Relaxed structures: Fe3Al2B2

Films of Fe3Al2B2 with (110) faces were cut to different thicknesses. Each has the bulk's composition, and bare surfaces. Indices refer to the conventional cell of the ordered crystal (Cmmm). The in-plane lattice was held at the bulk's, and all atoms relaxed.

The (110) surface of Fe3Al2B2 (Cmmm), 5.7 Å film, spin-polarized, relaxed in PBEsol:
14
Lattice="2.8278 0 0 0 8.3356 0 0 0 18.2277" pbc="T T F"
Al 1.414 7.267 6.525
B 1.414 4.674 6.932
Fe 0 3.319 7.436
Fe 0 0.804 7.47
Fe 0 5.762 8.056
B 1.414 4.215 8.594
Al 1.414 2.061 9.096
Al 1.414 7.777 9.131
B 1.414 5.623 9.633
Fe 0 4.075 10.172
Fe 0 0.698 10.758
Fe 0 6.518 10.792
B 1.414 5.164 11.295
Al 1.414 2.571 11.703

The (110) surface of Fe3Al2B2 (Cmmm), 8.5 Å film, spin-polarized, relaxed in PBEsol:
21
Lattice="2.8278 0 0 0 8.3356 0 0 0 21.0731" pbc="T T F"
Al 1.414 7.182 6.557
B 1.414 4.871 6.897
Fe 0 3.424 7.326
Fe 0 0.687 7.481
Fe 0 5.821 8.224
B 1.414 4.256 8.507
Al 1.414 2.096 8.945
Al 1.414 7.781 9.283
B 1.414 5.523 9.728
Fe 0 3.96 10.074
Fe 0 1.001 10.537
Fe 0 6.379 10.999
B 1.414 4.816 11.346
Al 1.414 2.558 11.79
Al 1.414 8.243 12.128
B 1.414 6.082 12.566
Fe 0 4.517 12.849
Fe 0 1.316 13.592
Fe 0 6.914 13.747
B 1.414 5.468 14.176
Al 1.414 3.156 14.516

The (110) surface of Fe3Al2B2 (Cmmm), 11.4 Å film, spin-polarized, relaxed in PBEsol:
28
Lattice="2.8278 0 0 0 8.3356 0 0 0 23.9186" pbc="T T F"
Al 1.414 7.181 6.549
B 1.414 4.925 6.884
Fe 0 3.506 7.31
Fe 0 0.496 7.62
Fe 0 5.869 8.259
B 1.414 4.285 8.49
Al 1.414 2.081 8.863
Al 1.414 7.761 9.356
B 1.414 5.52 9.743
Fe 0 3.965 10.049
Fe 0 1.005 10.52
Fe 0 6.37 11.055
B 1.414 4.803 11.341
Al 1.414 2.565 11.732
Al 1.414 8.275 12.187
B 1.414 6.036 12.577
Fe 0 4.469 12.864
Fe 0 1.498 13.398
Fe 0 6.874 13.869
B 1.414 5.319 14.176
Al 1.414 3.078 14.563
Al 1.414 0.423 15.056
B 1.414 6.555 15.429
Fe 0 4.971 15.659
Fe 0 2.008 16.298
Fe 0 7.333 16.609
B 1.414 5.915 17.035
Al 1.414 3.659 17.37

The (110) surface of Fe3Al2B2 (Cmmm), 14.2 Å film, spin-polarized, relaxed in PBEsol:
35
Lattice="2.8278 0 0 0 8.3356 0 0 0 26.7641" pbc="T T F"
Al 1.414 7.182 6.55
B 1.414 4.93 6.885
Fe 0 3.514 7.312
Fe 0 0.487 7.628
Fe 0 5.873 8.265
B 1.414 4.288 8.492
Al 1.414 2.08 8.856
Al 1.414 7.759 9.357
B 1.414 5.521 9.746
Fe 0 3.966 10.052
Fe 0 1.003 10.517
Fe 0 6.372 11.062
B 1.414 4.803 11.343
Al 1.414 2.564 11.728
Al 1.414 8.274 12.187
B 1.414 6.027 12.585
Fe 0 4.463 12.867
Fe 0 1.502 13.382
Fe 0 6.877 13.897
B 1.414 5.313 14.179
Al 1.414 3.066 14.577
Al 1.414 0.441 15.036
B 1.414 6.537 15.422
Fe 0 4.968 15.702
Fe 0 2.001 16.247
Fe 0 7.374 16.712
B 1.414 5.819 17.018
Al 1.414 3.581 17.407
Al 1.414 0.924 17.908
B 1.414 7.052 18.272
Fe 0 5.467 18.499
Fe 0 2.517 19.136
Fe 0 7.826 19.452
B 1.414 6.41 19.879
Al 1.414 4.158 20.214
